Relaxed point defects in BiSiTe3 (R-3)

Each is one defect in a periodic cell, named by the atoms that it adds and removes. Nearby atoms may have rearranged, and its site needn't be the most stable one. Unless it was free, the lattice is the bulk crystal's, which may come from another functional.

One interstitial Bi atom (Bi11Si10Te30, charge +3), loosely relaxed in r2SCAN+rVV10:
51
Lattice="0 -8.4315 -7.2802 10.9528 -6.3236 0 -3.6509 -10.5393 7.2802" pbc="T T T"
Si -0.028 -8.452 -6.163
Te 2.366 -12.721 -5.447
Te 6.18 -10.56 -5.437
Te 2.417 -8.339 -5.434
Te 9.758 -12.704 -5.341
Te 9.873 -16.861 -5.248
Te 6.09 -14.691 -5.232
Bi 3.656 -10.54 -3.645
Te 1.218 -6.386 -2.065
Te 8.57 -18.948 -2.019
Te 1.268 -14.675 -2.032
Te 8.5 -14.698 -1.951
Te 8.384 -10.544 -2.05
Te 4.853 -16.895 -1.927
Te 4.892 -12.742 -1.858
Te 1.13 -10.524 -1.858
Te 4.945 -8.359 -1.842
Si 3.66 -18.982 -1.178
Si -0.006 -12.686 -1.152
Si 3.579 -6.314 -1.167
Si 7.334 -12.626 -1.127
Bi 0.032 -16.757 -0.206
Bi -0.082 -4.211 -0.246
Bi 7.282 -21.065 -0.045
Bi 7.332 -16.875 0.032
Bi 3.625 -14.862 0.196
Bi 7.392 -8.434 0.231
Bi -0.071 -8.314 0.156
Bi 3.648 -10.549 0.287
Si 3.665 -18.935 1.141
Si 0 -12.637 1.167
Si 7.285 -12.639 1.196
Si 3.727 -6.335 1.154
Te -1.192 -14.723 1.917
Te 6.041 -18.996 2.006
Te 2.389 -16.947 2.022
Te 6.146 -14.724 2.048
Te -1.161 -10.565 2.042
Te -1.263 -6.223 2.017
Te 2.378 -12.679 2.101
Te 6.141 -10.572 2.127
Te 2.473 -8.319 2.073
Te -2.482 -12.61 5.14
Te 1.184 -14.87 5.195
Te 4.822 -12.619 5.222
Te 1.281 -10.509 5.171
Te -2.491 -8.465 5.222
Te 4.918 -16.962 5.25
Si 7.322 -16.871 6.074
Bi 0.013 -12.639 6.983
Bi 3.727 -14.872 7.108

One interstitial Bi atom (Bi11Si10Te30, charge +5), relaxed in r2SCAN+rVV10:
51
Lattice="0 -8.4315 -7.2802 10.9528 -6.3236 0 -3.6509 -10.5393 7.2802" pbc="T T T"
Bi 7.417 -12.706 -6.984
Si 0.077 -8.532 -5.971
Te 9.717 -16.923 -5.284
Te 2.437 -12.645 -5.294
Te 9.963 -12.701 -5.18
Te 5.947 -10.45 -5.241
Te 6.114 -14.807 -5.055
Bi 2.374 -9.251 -4.568
Te 1.125 -14.728 -2.287
Te 8.434 -19.004 -2.196
Te 4.812 -16.983 -2.123
Te 4.886 -12.546 -2.103
Te 8.482 -14.713 -2.016
Te 1.092 -10.562 -1.96
Te 8.456 -10.552 -2.016
Te 4.872 -8.271 -1.974
Te 1.336 -6.398 -1.984
Si -0.136 -12.709 -1.358
Si 3.593 -19.017 -1.242
Si 7.286 -12.636 -1.213
Si 3.655 -6.295 -0.914
Bi -0.053 -16.84 -0.593
Bi 3.7 -14.677 -0.311
Bi 7.134 -21.086 -0.247
Bi 7.224 -16.903 -0.118
Bi -0.064 -4.236 -0.04
Bi 3.642 -10.561 0.099
Bi 7.329 -8.451 0.084
Bi -0.149 -8.409 0.135
Si 0.045 -12.615 0.977
Si 3.594 -19.073 1.084
Si 7.215 -12.68 1.106
Si 3.712 -6.362 1.386
Te -1.295 -14.643 1.74
Te 5.98 -14.755 1.826
Te 5.998 -19.049 1.874
Te 2.691 -16.825 1.91
Te 2.408 -12.699 1.88
Te -1.257 -10.668 1.933
Te 6.053 -10.631 2.035
Te -1.366 -6.34 2.03
Te 2.428 -8.399 2.078
Te 0.052 -17.059 3.036
Te 1.223 -10.647 5.05
Te -2.592 -8.586 5.105
Te -2.534 -12.715 5.228
Te 4.681 -12.727 5.225
Te 4.942 -16.861 5.482
Te 1.308 -14.828 5.489
Si 7.366 -16.965 6.243
Bi -0.018 -12.699 7.107

One interstitial Bi atom (Bi11Si10Te30, charge -1), relaxed in r2SCAN+rVV10:
51
Lattice="0 -8.4315 -7.2802 10.9528 -6.3236 0 -3.6509 -10.5393 7.2802" pbc="T T T"
Si -0.097 -8.241 -6.216
Te 9.46 -12.568 -5.568
Te 6.255 -10.593 -5.519
Te 6.164 -14.695 -5.373
Te 2.591 -12.953 -5.442
Te 9.92 -16.706 -5.279
Bi 2.074 -7.318 -4.98
Te 2.762 -9.985 -4.505
Te 1.249 -14.451 -2.152
Te 8.549 -18.811 -2.027
Te 4.84 -16.835 -2.015
Te 4.98 -12.65 -1.953
Te 8.545 -10.616 -1.976
Te 4.961 -8.564 -2.012
Te 8.593 -14.664 -1.861
Te 1.2 -6.453 -1.774
Te 1.107 -10.392 -1.643
Si 3.597 -18.927 -1.321
Si 3.696 -6.513 -1.244
Si -0.026 -12.56 -1.14
Si 7.358 -12.622 -1.052
Bi 7.223 -21.021 -0.158
Bi -0.019 -16.882 -0.139
Bi 7.292 -16.808 0.013
Bi 3.586 -14.718 -0.031
Bi 7.408 -8.379 0.022
Bi 3.668 -2.252 0.046
Bi 3.727 -10.575 0.085
Bi 0.003 -4.197 0.068
Bi -0.024 -8.375 0.372
Si 3.644 -18.989 0.986
Si 3.809 -6.555 1.061
Si -0.038 -12.568 1.162
Si 7.335 -12.587 1.264
Te 6.008 -18.992 1.897
Te 2.438 -16.967 1.893
Te -1.3 -14.614 1.854
Te 6.067 -14.643 1.983
Te 2.338 -12.682 2.051
Te -1.285 -10.612 2.135
Te 6.192 -10.484 2.059
Te 2.585 -8.483 2.125
Te -1.279 -6.186 2.252
Te 1.024 -15.003 4.994
Te 4.91 -16.959 5.099
Te 4.782 -12.546 5.055
Te 1.189 -10.562 5.192
Te -2.49 -8.479 5.181
Te -2.493 -12.652 5.318
Si 7.269 -16.855 6.042
Bi 3.564 -14.755 6.89

One interstitial Bi atom (Bi11Si10Te30, charge -3), loosely relaxed in r2SCAN+rVV10:
51
Lattice="0 -8.4315 -7.2802 10.9528 -6.3236 0 -3.6509 -10.5393 7.2802" pbc="T T T"
Si -0.006 -8.499 -6.225
Te 9.72 -12.733 -5.563
Te 6.081 -10.815 -5.417
Te 2.401 -8.344 -5.416
Te 2.309 -12.394 -5.141
Te 9.952 -16.627 -4.855
Bi 5.711 -14.103 -3.98
Te 8.477 -11.104 -2.708
Te 8.571 -18.839 -1.965
Te 4.723 -16.787 -1.97
Te 8.401 -14.78 -1.883
Te 1.193 -14.53 -1.934
Te 4.35 -8.409 -1.937
Te 1.267 -10.468 -1.688
Te 1.105 -6.167 -1.672
Te 4.768 -12.371 -1.559
Si 3.596 -18.942 -1.171
Si 7.291 -12.622 -1.14
Si -0.018 -12.518 -1.016
Si 3.521 -6.313 -0.797
Bi 7.904 -8.983 -0.703
Bi 7.21 -21.096 -0.136
Bi 0.018 -16.885 -0.05
Bi 7.22 -16.861 0.019
Bi 3.608 -2.184 0.01
Bi 3.562 -14.64 0.186
Bi -0.05 -8.289 0.18
Bi -0.274 -3.881 0.201
Bi 3.651 -10.223 0.389
Te 6.476 -6.889 0.841
Si 3.531 -19.144 1.137
Si 7.375 -12.496 1.192
Si -0.096 -12.658 1.29
Si 3.654 -6.036 1.571
Te 5.952 -19.132 1.926
Te -1.32 -14.758 1.93
Te 6.446 -10.265 1.897
Te 6.136 -14.546 2.007
Te 2.421 -17.049 2.058
Te -1.322 -10.624 2.113
Te 2.262 -12.701 2.245
Te 2.327 -8.125 2.234
Te -1.262 -6.216 2.187
Te 5.006 -16.943 4.849
Te 4.839 -12.429 5.044
Te -2.544 -12.75 5.226
Te 1.205 -10.536 5.245
Te 0.988 -14.913 5.257
Te -2.441 -8.557 5.259
Si 7.285 -16.964 5.995
Bi 3.688 -14.949 6.836

One interstitial Bi atom (Bi11Si10Te30, charge +2, atomic moments summing to 0.7 μB), relaxed in r2SCAN+rVV10:
51
Lattice="0 -8.4315 -7.2802 10.9528 -6.3236 0 -3.6509 -10.5393 7.2802" pbc="T T T"
Si -0.04 -8.392 -6.24
Te 2.382 -12.696 -5.46
Te 2.393 -8.273 -5.537
Te 9.715 -12.676 -5.383
Te 6.184 -10.592 -5.436
Te 9.883 -16.797 -5.267
Te 6.099 -14.692 -5.267
Bi 3.656 -10.54 -3.646
Te 1.308 -14.601 -2.053
Te 8.584 -18.92 -2.005
Te 8.371 -10.598 -2.029
Te 1.203 -6.386 -2.033
Te 4.861 -16.886 -1.914
Te 8.54 -14.725 -1.909
Te 1.13 -10.49 -1.854
Te 4.915 -12.803 -1.751
Te 4.927 -8.384 -1.832
Si 3.657 -18.975 -1.184
Si 3.574 -6.321 -1.17
Si 0.013 -12.66 -1.143
Si 7.349 -12.682 -1.052
Bi 0.023 -16.766 -0.203
Bi -0.1 -4.214 -0.193
Bi 7.29 -21.065 -0.066
Bi 7.324 -16.876 0.055
Bi 3.636 -14.856 0.194
Bi 7.405 -8.43 0.179
Bi -0.054 -8.332 0.196
Bi 3.66 -10.56 0.269
Si 3.65 -18.962 1.133
Si 0.003 -12.644 1.174
Si 3.728 -6.33 1.151
Si 7.31 -12.66 1.263
Te -1.198 -14.734 1.91
Te 6.033 -19.023 1.996
Te 2.351 -17.026 2.043
Te 6.138 -14.736 2.093
Te 2.379 -12.688 2.104
Te -1.169 -10.586 2.069
Te 6.161 -10.557 2.111
Te 2.499 -8.316 2.092
Te -1.24 -6.221 2.087
Te 4.898 -16.967 5.18
Te 1.152 -14.871 5.171
Te -2.5 -12.627 5.154
Te 4.825 -12.602 5.198
Te 1.279 -10.502 5.166
Te -2.477 -8.451 5.178
Si 7.301 -16.849 6.006
Bi -0.002 -12.629 7.002
Bi 3.709 -14.854 7.067

One interstitial Bi atom (Bi11Si10Te30, charge +4, atomic moments summing to 0.6 μB), relaxed in r2SCAN+rVV10:
51
Lattice="0 -8.4315 -7.2802 10.9528 -6.3236 0 -3.6509 -10.5393 7.2802" pbc="T T T"
Bi 7.382 -12.722 -6.998
Si 0.021 -8.434 -5.967
Te 9.719 -16.853 -5.252
Te 2.48 -12.695 -5.197
Te 9.928 -12.605 -5.179
Te 6.071 -10.449 -5.185
Te 6.108 -14.825 -5.059
Bi 2.331 -9.092 -4.687
Te 1.103 -14.747 -2.286
Te 8.429 -19.017 -2.231
Te 4.782 -17.018 -2.144
Te 8.504 -14.686 -2.058
Te 4.92 -12.533 -2.119
Te 1.11 -10.608 -1.993
Te 8.513 -10.534 -1.954
Te 4.884 -8.283 -1.973
Te 1.351 -6.306 -1.937
Si -0.147 -12.713 -1.368
Si 3.567 -19.053 -1.258
Si 7.317 -12.622 -1.212
Si 3.688 -6.302 -0.895
Bi -0.04 -16.845 -0.559
Bi 3.705 -14.662 -0.352
Bi 7.111 -21.103 -0.283
Bi 7.231 -16.899 -0.189
Bi 3.629 -10.572 0.043
Bi 3.664 -2.145 0.01
Bi 7.332 -8.468 0.117
Bi -0.12 -8.44 0.062
Bi -0.032 -4.217 0.075
Si 0.022 -12.631 0.954
Si 3.628 -19.059 1.067
Si 7.23 -12.707 1.099
Si 3.701 -6.401 1.402
Te -1.321 -14.664 1.719
Te 2.613 -16.817 1.798
Te 5.982 -14.786 1.786
Te 2.391 -12.713 1.837
Te 6.027 -19.006 1.852
Te -1.264 -10.664 1.882
Te 6.043 -10.678 2.017
Te 2.407 -8.455 2.043
Te -1.357 -6.419 2.022
Te 0.015 -17.005 3.099
Te 1.184 -10.69 5.11
Te -2.595 -8.6 5.109
Te 4.653 -12.768 5.208
Te -2.487 -12.702 5.346
Te 4.925 -16.886 5.479
Te 1.307 -14.829 5.523
Si 7.337 -16.951 6.261

One interstitial Bi atom (Bi11Si10Te30, charge -2, atomic moments summing to 0.6 μB), loosely relaxed in r2SCAN+rVV10:
51
Lattice="0 -8.4315 -7.2802 10.9528 -6.3236 0 -3.6509 -10.5393 7.2802" pbc="T T T"
Si 0.005 -8.463 -6.255
Te 9.744 -12.708 -5.525
Te 6.059 -10.812 -5.387
Te 2.403 -8.365 -5.422
Te 2.246 -12.436 -5.293
Te 9.897 -16.667 -5.034
Bi 5.568 -13.976 -3.897
Te 8.408 -10.979 -2.624
Te 8.597 -18.837 -1.968
Te 4.722 -16.781 -1.966
Te 8.382 -14.746 -1.913
Te 1.228 -14.533 -1.927
Te 4.517 -8.446 -1.88
Te 1.166 -6.263 -1.783
Te 1.268 -10.466 -1.74
Te 4.753 -12.36 -1.445
Si 3.603 -18.942 -1.188
Si 7.288 -12.609 -1.096
Si 0.009 -12.523 -1.028
Si 3.564 -6.334 -0.85
Bi 7.843 -8.929 -0.514
Bi 7.233 -21.076 -0.129
Bi 0.012 -16.878 -0.068
Bi 3.619 -2.155 -0.055
Bi 7.221 -16.859 0.008
Bi -0.066 -8.341 0.146
Bi -0.176 -4.057 0.096
Bi 3.559 -14.68 0.232
Bi 3.616 -10.229 0.442
Te 6.429 -6.779 0.964
Si 3.525 -19.144 1.119
Si 7.377 -12.529 1.235
Si -0.082 -12.656 1.277
Si 3.656 -6.085 1.511
Te 5.948 -19.109 1.911
Te -1.306 -14.752 1.926
Te 2.398 -17.064 2.048
Te 6.147 -14.589 2.037
Te 6.386 -10.324 1.975
Te -1.313 -10.616 2.091
Te 2.273 -12.69 2.247
Te 2.301 -8.12 2.235
Te -1.241 -6.24 2.187
Te 4.981 -16.961 4.92
Te 4.857 -12.436 5.047
Te 1.021 -14.919 5.238
Te -2.546 -12.741 5.203
Te 1.212 -10.525 5.223
Te -2.443 -8.536 5.227
Si 7.297 -16.94 5.976
Bi 3.705 -14.883 6.865

One interstitial Si atom (Bi10Si11Te30, charge +4), relaxed in r2SCAN+rVV10:
51
Lattice="0 -8.4315 -7.2802 10.9528 -6.3236 0 -3.6509 -10.5393 7.2802" pbc="T T T"
Si -0.013 -8.454 -6.157
Te 6.103 -10.509 -5.551
Te 9.72 -16.843 -5.379
Te 9.749 -12.711 -5.325
Te 2.37 -8.523 -5.305
Te 5.958 -14.78 -5.132
Te 2.566 -12.782 -5.056
Si 5.024 -12.501 -4.384
Te 8.444 -14.777 -2.087
Te 1.244 -6.323 -2.095
Te 8.564 -18.949 -1.981
Te 1.217 -10.632 -2.009
Te 8.56 -10.59 -2.02
Te 4.752 -8.43 -2.025
Te 1.188 -14.762 -1.887
Te 4.961 -12.565 -1.862
Te 4.777 -16.978 -1.84
Si 3.621 -6.325 -1.205
Si 3.604 -19.06 -1.096
Si 0 -12.66 -1.123
Si 7.422 -12.687 -1.145
Bi 7.371 -8.481 -0.191
Bi -0.051 -8.438 -0.15
Bi -0.038 -4.2 -0.109
Bi 7.355 -21.077 0.007
Bi -0.073 -16.851 0.076
Bi 7.357 -16.879 0.065
Bi 3.544 -10.417 0.146
Bi 3.53 -14.847 0.232
Si 3.583 -6.435 1.125
Si 3.846 -18.732 1.194
Si 0.003 -12.62 1.189
Si 7.302 -12.592 1.183
Te -1.223 -6.296 1.908
Te -1.198 -14.687 2.023
Te 6.163 -14.647 2.044
Te -1.146 -10.515 1.998
Te 6.166 -10.472 1.974
Te 2.314 -8.407 2.004
Te 6.141 -18.964 2.096
Te 2.387 -12.623 2.082
Te 2.46 -16.881 2.155
Te 4.967 -16.854 5.125
Te 1.173 -14.833 5.231
Te -2.505 -12.568 5.154
Te 4.844 -12.632 5.263
Te 1.218 -10.539 5.303
Te -2.407 -8.43 5.304
Si 7.325 -16.822 6.087
Bi 3.774 -14.805 7.034
Bi -0.117 -12.566 7.044

One interstitial Si atom (Bi10Si11Te30, charge -2), loosely relaxed in r2SCAN+rVV10:
51
Lattice="0 -8.4315 -7.2802 10.9528 -6.3236 0 -3.6509 -10.5393 7.2802" pbc="T T T"
Si 0.027 -8.423 -6.363
Te 9.803 -12.66 -5.475
Te 6.014 -10.477 -5.491
Te 6.142 -14.621 -5.17
Te 2.595 -12.494 -5.227
Te 10 -16.595 -4.971
Te 2.731 -8.217 -3.874
Te 1.281 -14.499 -2.208
Te 4.868 -16.908 -2.058
Te 8.636 -18.868 -2.045
Te 8.543 -14.637 -1.893
Te 4.957 -12.565 -1.881
Te 1.266 -10.479 -1.857
Te 8.544 -10.589 -1.792
Te 1.244 -6.219 -1.699
Te 5.039 -8.461 -1.631
Si 3.593 -18.979 -1.376
Si 0.061 -12.6 -1.14
Si 7.329 -12.62 -0.985
Si 3.729 -6.322 -1.05
Bi -0.117 -16.97 -0.293
Bi 7.268 -21.128 -0.159
Bi 3.552 -14.783 -0.072
Bi 7.324 -16.889 -0.033
Bi 3.701 -10.547 0.157
Bi 0.038 -8.406 0.158
Bi 7.436 -8.396 0.271
Bi 0.023 -4.19 0.275
Si 3.571 -18.999 0.932
Si -1.316 -18.993 1.034
Si -0.039 -12.78 1.156
Si 7.319 -12.676 1.323
Si 3.746 -6.194 1.264
Te 5.948 -19.045 1.842
Te 2.318 -16.994 1.774
Te -1.255 -14.869 1.87
Te 6.039 -14.745 1.967
Te 2.351 -12.809 2.023
Te -1.221 -10.719 2.035
Te 2.541 -8.258 2.098
Te 6.217 -10.568 2.181
Te -1.252 -6.365 2.228
Te 1.238 -15.037 5.015
Te 1.234 -10.566 4.976
Te 4.687 -16.979 5.115
Te 4.782 -12.647 5.128
Te -2.642 -8.596 5.084
Te -2.664 -12.763 5.174
Si 7.066 -16.983 5.905
Bi 3.579 -14.759 7.11
Bi -0.133 -12.661 7.07

One interstitial Si atom (Bi10Si11Te30, charge -4), loosely relaxed in r2SCAN+rVV10:
51
Lattice="0 -8.4315 -7.2802 10.9528 -6.3236 0 -3.6509 -10.5393 7.2802" pbc="T T T"
Si -0.155 -8.346 -6.097
Te 9.479 -12.63 -5.478
Te 6.047 -14.61 -5.359
Te 9.642 -16.72 -5.209
Te 2.568 -12.799 -4.913
Te 2.013 -8.122 -4.872
Si 3.895 -10.395 -4.711
Te 6.665 -10.433 -4.672
Te 8.582 -19.004 -2.033
Te 8.543 -14.643 -2.004
Te 5.027 -12.625 -1.989
Te 4.761 -8.367 -1.994
Te 4.898 -17.039 -1.921
Te 1.078 -14.823 -1.943
Te 1.18 -10.62 -1.94
Te 1.165 -6.202 -1.867
Te 8.696 -10.567 -1.764
Si 3.487 -19.113 -1.272
Si 3.631 -6.2 -1.278
Si 0.004 -12.715 -1.134
Si 7.395 -12.611 -1.067
Bi 0.448 -20.749 -0.141
Bi 3.544 -14.862 -0.107
Bi 7.349 -21.232 0.008
Bi 0.167 -17.749 0.012
Bi 7.355 -16.918 -0.019
Bi 3.691 -10.558 -0.003
Bi 7.272 -8.236 -0.001
Bi 0.005 -8.404 0.067
Bi 0.148 -4.096 0.185
Si 3.7 -6.176 1.044
Si 3.685 -19.07 1.086
Si -0.043 -12.733 1.179
Si 7.337 -12.685 1.24
Te 6.111 -18.962 1.902
Te 2.525 -16.997 1.945
Te -1.196 -14.821 1.933
Te 2.388 -12.754 1.926
Te 2.571 -8.278 1.885
Te 6.105 -14.75 1.96
Te 6.142 -10.611 2.035
Te -1.12 -10.619 2.062
Te -1.23 -6.381 2.137
Te 1.481 -10.247 4.542
Te 1.08 -14.93 4.733
Te 4.79 -12.678 5.148
Te -2.684 -12.695 5.214
Te 4.798 -16.762 5.334
Te -2.413 -8.677 5.375
Si 7.192 -16.97 6.141
Bi 3.041 -14.212 7.03

One interstitial Si atom (Bi10Si11Te30, charge +3, atomic moments summing to 0.6 μB), relaxed in r2SCAN+rVV10:
51
Lattice="0 -8.4315 -7.2802 10.9528 -6.3236 0 -3.6509 -10.5393 7.2802" pbc="T T T"
Si -0.004 -8.447 -6.154
Te 9.724 -16.836 -5.389
Te 6.183 -10.472 -5.376
Te 9.761 -12.704 -5.323
Te 2.378 -8.496 -5.287
Te 5.965 -14.863 -5.226
Te 2.499 -12.773 -5.188
Si 4.985 -12.574 -4.386
Te 8.451 -14.761 -2.098
Te 8.513 -10.604 -2.066
Te 4.754 -8.444 -2.05
Te 1.228 -6.336 -2.101
Te 8.566 -18.947 -1.984
Te 1.215 -10.637 -1.996
Te 4.827 -16.914 -1.915
Te 1.189 -14.745 -1.912
Te 4.904 -12.633 -1.825
Si 7.387 -12.695 -1.16
Si 3.615 -6.342 -1.236
Si 3.651 -18.968 -1.107
Si -0.002 -12.662 -1.116
Bi 7.347 -8.483 -0.199
Bi -0.054 -8.447 -0.125
Bi -0.059 -4.215 -0.124
Bi 7.347 -21.057 0.013
Bi 7.344 -16.865 0.042
Bi -0.051 -16.839 0.068
Bi 3.554 -14.852 0.206
Bi 3.549 -10.446 0.151
Si 3.574 -6.443 1.083
Si 3.794 -18.798 1.202
Si 0.002 -12.623 1.197
Si 7.306 -12.614 1.168
Te -1.236 -6.309 1.924
Te -1.201 -14.684 2.029
Te 6.152 -14.661 2.037
Te -1.152 -10.523 2.002
Te 6.172 -10.5 1.965
Te 2.319 -8.406 2.001
Te 6.136 -18.932 2.067
Te 2.459 -16.882 2.129
Te 2.386 -12.635 2.088
Te 4.958 -16.827 5.173
Te -2.447 -12.574 5.223
Te 1.173 -14.825 5.259
Te 4.842 -12.593 5.284
Te 1.253 -10.509 5.319
Te -2.41 -8.43 5.307
Si 7.335 -16.822 6.095
Bi 3.757 -14.754 7.106
Bi -0.039 -12.556 7.139

One interstitial Si atom (Bi10Si11Te30, charge -1, atomic moments summing to 0.6 μB), loosely relaxed in r2SCAN+rVV10:
51
Lattice="0 -8.4315 -7.2802 10.9528 -6.3236 0 -3.6509 -10.5393 7.2802" pbc="T T T"
Si -0.008 -8.419 -6.404
Te 9.802 -12.669 -5.465
Te 6.037 -10.473 -5.468
Te 6.153 -14.639 -5.162
Te 2.602 -12.512 -5.233
Te 9.994 -16.633 -5.045
Te 2.635 -8.272 -3.902
Te 1.291 -14.53 -2.209
Te 8.623 -18.886 -2.055
Te 4.87 -16.902 -2.051
Te 8.548 -14.65 -1.896
Te 4.961 -12.569 -1.886
Te 8.55 -10.587 -1.805
Te 1.243 -10.537 -1.812
Te 1.274 -6.223 -1.734
Te 5.022 -8.446 -1.648
Si 3.603 -18.97 -1.353
Si 0.041 -12.651 -1.142
Si 7.338 -12.624 -0.997
Si 3.728 -6.324 -1.011
Bi -0.086 -16.909 -0.305
Bi 7.257 -21.114 -0.176
Bi 3.582 -14.776 -0.064
Bi 7.318 -16.89 -0.026
Bi 3.707 -10.565 0.18
Bi 0.026 -8.429 0.157
Bi 7.423 -8.411 0.247
Bi 0.026 -4.175 0.267
Si 3.584 -18.986 0.956
Si -1.345 -18.933 1.001
Si -0.034 -12.771 1.158
Si 7.328 -12.679 1.311
Si 3.751 -6.218 1.296
Te 2.319 -16.978 1.786
Te 5.961 -19.044 1.857
Te -1.275 -14.84 1.864
Te 6.052 -14.75 1.973
Te 2.351 -12.804 2.036
Te -1.211 -10.702 2.026
Te 2.536 -8.285 2.103
Te 6.213 -10.572 2.167
Te -1.24 -6.361 2.208
Te 1.232 -10.545 5.008
Te 4.675 -16.975 5.105
Te 1.202 -14.976 5.099
Te 4.766 -12.643 5.132
Te -2.632 -8.581 5.074
Te -2.647 -12.752 5.184
Si 7.063 -16.967 5.867
Bi 3.604 -14.768 7.142
Bi -0.072 -12.63 7.067

One interstitial Te atom (Bi10Si10Te31, charge +2), loosely relaxed in r2SCAN+rVV10:
51
Lattice="0 -8.4315 -7.2802 10.9528 -6.3236 0 -3.6509 -10.5393 7.2802" pbc="T T T"
Si -0.087 -8.219 -6.158
Te 2.569 -12.845 -5.365
Te 9.649 -12.452 -5.418
Te 5.978 -10.363 -5.418
Te 10.003 -16.666 -5.164
Te 6.153 -14.728 -5.146
Te 2.158 -7.484 -5.146
Te 2.979 -9.906 -4.237
Te 8.524 -18.847 -2.261
Te 1.209 -14.608 -2.247
Te 4.783 -16.907 -2.128
Te 8.555 -14.615 -1.987
Te 4.966 -12.546 -2.045
Te 8.54 -10.504 -1.926
Te 1.208 -10.412 -1.904
Te 5.072 -8.354 -1.848
Te 1.257 -6.319 -1.777
Si -0.05 -12.583 -1.396
Si 3.536 -18.961 -1.339
Si 7.343 -12.566 -1.156
Si 3.687 -6.407 -1.04
Bi 0.04 -16.69 -0.379
Bi 7.184 -20.965 -0.282
Bi 7.251 -16.816 -0.146
Bi 3.657 -14.69 -0.147
Bi 3.773 -10.534 0.073
Bi -0.005 -4.165 0.064
Bi 7.413 -8.356 0.197
Bi -0.082 -8.326 0.219
Si -0.007 -12.527 0.932
Si 3.545 -18.861 0.976
Si 7.276 -12.647 1.155
Si 3.782 -6.496 1.258
Te -1.259 -14.581 1.656
Te 5.926 -18.934 1.827
Te 2.369 -16.792 1.802
Te 6.043 -14.724 1.877
Te 2.339 -12.672 1.882
Te -1.295 -10.618 1.946
Te 6.152 -10.584 2.082
Te 2.491 -8.489 2.076
Te -1.296 -6.293 2.087
Te 4.654 -12.648 5.123
Te 1.141 -10.586 5.078
Te -2.559 -8.456 5.096
Te 1.097 -14.868 5.234
Te -2.639 -12.615 5.212
Te 4.839 -16.833 5.304
Si 7.259 -16.798 6.08
Bi -0.079 -12.764 7.016
Bi 3.593 -14.741 7.223

One interstitial Te atom (Bi10Si10Te31, charge +4), relaxed in r2SCAN+rVV10:
51
Lattice="0 -8.4315 -7.2802 10.9528 -6.3236 0 -3.6509 -10.5393 7.2802" pbc="T T T"
Si -0.012 -8.465 -6.124
Te 2.357 -12.733 -5.411
Te 6.161 -10.552 -5.365
Te 2.451 -8.364 -5.373
Te 9.801 -12.698 -5.311
Te 9.864 -16.872 -5.24
Te 6.091 -14.71 -5.215
Te 3.654 -10.537 -3.644
Te 8.393 -10.531 -2.056
Te 1.218 -6.369 -2.082
Te 8.568 -18.947 -2.038
Te 1.249 -14.707 -2.039
Te 8.457 -14.709 -1.982
Te 4.837 -16.921 -1.916
Te 4.855 -12.712 -1.919
Te 1.145 -10.527 -1.927
Te 4.952 -8.345 -1.876
Si 3.657 -19.011 -1.152
Si -0.009 -12.693 -1.183
Si 7.318 -12.615 -1.169
Si 3.574 -6.302 -1.169
Bi -0.08 -4.211 -0.252
Bi 0.035 -16.752 -0.199
Bi 7.295 -21.062 -0.05
Bi 7.316 -16.878 0.04
Bi -0.1 -8.317 0.109
Bi 3.623 -14.869 0.188
Bi 7.39 -8.437 0.24
Bi 3.629 -10.54 0.277
Si 0.007 -12.609 1.14
Si 3.668 -18.926 1.172
Si 7.254 -12.645 1.16
Si 3.733 -6.343 1.155
Te -1.175 -14.697 1.906
Te 6.043 -18.996 2.026
Te 2.406 -16.915 2.029
Te 6.135 -14.725 2.039
Te -1.164 -10.549 2.024
Te 2.437 -8.316 2.039
Te -1.285 -6.244 1.972
Te 2.384 -12.656 2.078
Te 6.117 -10.581 2.105
Te 1.219 -14.869 5.224
Te -2.461 -12.605 5.162
Te 4.826 -12.638 5.238
Te 1.279 -10.532 5.195
Te -2.476 -8.459 5.228
Te 4.944 -16.947 5.296
Si 7.357 -16.864 6.109
Bi 0.027 -12.649 6.995
Bi 3.757 -14.869 7.154

One interstitial Te atom (Bi10Si10Te31, charge -2), relaxed in r2SCAN+rVV10:
51
Lattice="0 -8.4315 -7.2802 10.9528 -6.3236 0 -3.6509 -10.5393 7.2802" pbc="T T T"
Si 0.018 -8.464 -6.35
Te 9.774 -12.759 -5.461
Te 9.806 -16.781 -5.427
Te 5.94 -10.68 -5.425
Te 2.375 -8.439 -5.429
Te 4.517 -13.448 -3.975
Te 8.262 -11.001 -2.66
Te 1.217 -6.396 -2.022
Te 8.668 -18.883 -1.907
Te 4.84 -16.815 -1.854
Te 8.381 -14.826 -1.889
Te 4.726 -8.52 -1.862
Te 1.306 -14.594 -1.848
Te 1.342 -10.561 -1.746
Si 3.643 -18.925 -1.178
Te 4.872 -12.42 -1.177
Si 7.381 -12.659 -1.06
Si 3.603 -6.376 -1.068
Si 0.082 -12.582 -0.973
Bi 7.589 -8.637 -0.388
Bi -0.251 -4.174 -0.324
Bi 7.248 -21.085 -0.042
Bi 0.049 -16.86 -0.043
Bi 7.319 -16.891 0.111
Bi 0.012 -8.387 0.088
Bi 3.65 -14.737 0.346
Bi 3.703 -10.275 0.553
Si 3.541 -19.112 1.12
Si 0.008 -12.65 1.332
Si 7.477 -12.552 1.264
Si 3.633 -6.128 1.26
Te 6.358 -6.748 1.419
Te 1.978 -4.078 1.594
Te 5.929 -19.135 2.004
Te -1.231 -14.734 1.993
Te 2.389 -17.09 2.111
Te 6.264 -14.616 2.133
Te -1.167 -10.56 2.122
Te 6.428 -10.393 2.086
Te -1.111 -6.198 2.098
Te 2.303 -8.085 2.191
Te 2.363 -12.662 2.314
Te 4.929 -16.844 5.006
Te -2.59 -12.659 5
Te 1.112 -14.92 5.195
Te 4.851 -12.503 5.177
Te 1.275 -10.438 5.195
Te -2.397 -8.459 5.215
Si 7.313 -16.873 5.896
Bi 3.619 -14.905 7.108
Bi -0.127 -12.679 7.138
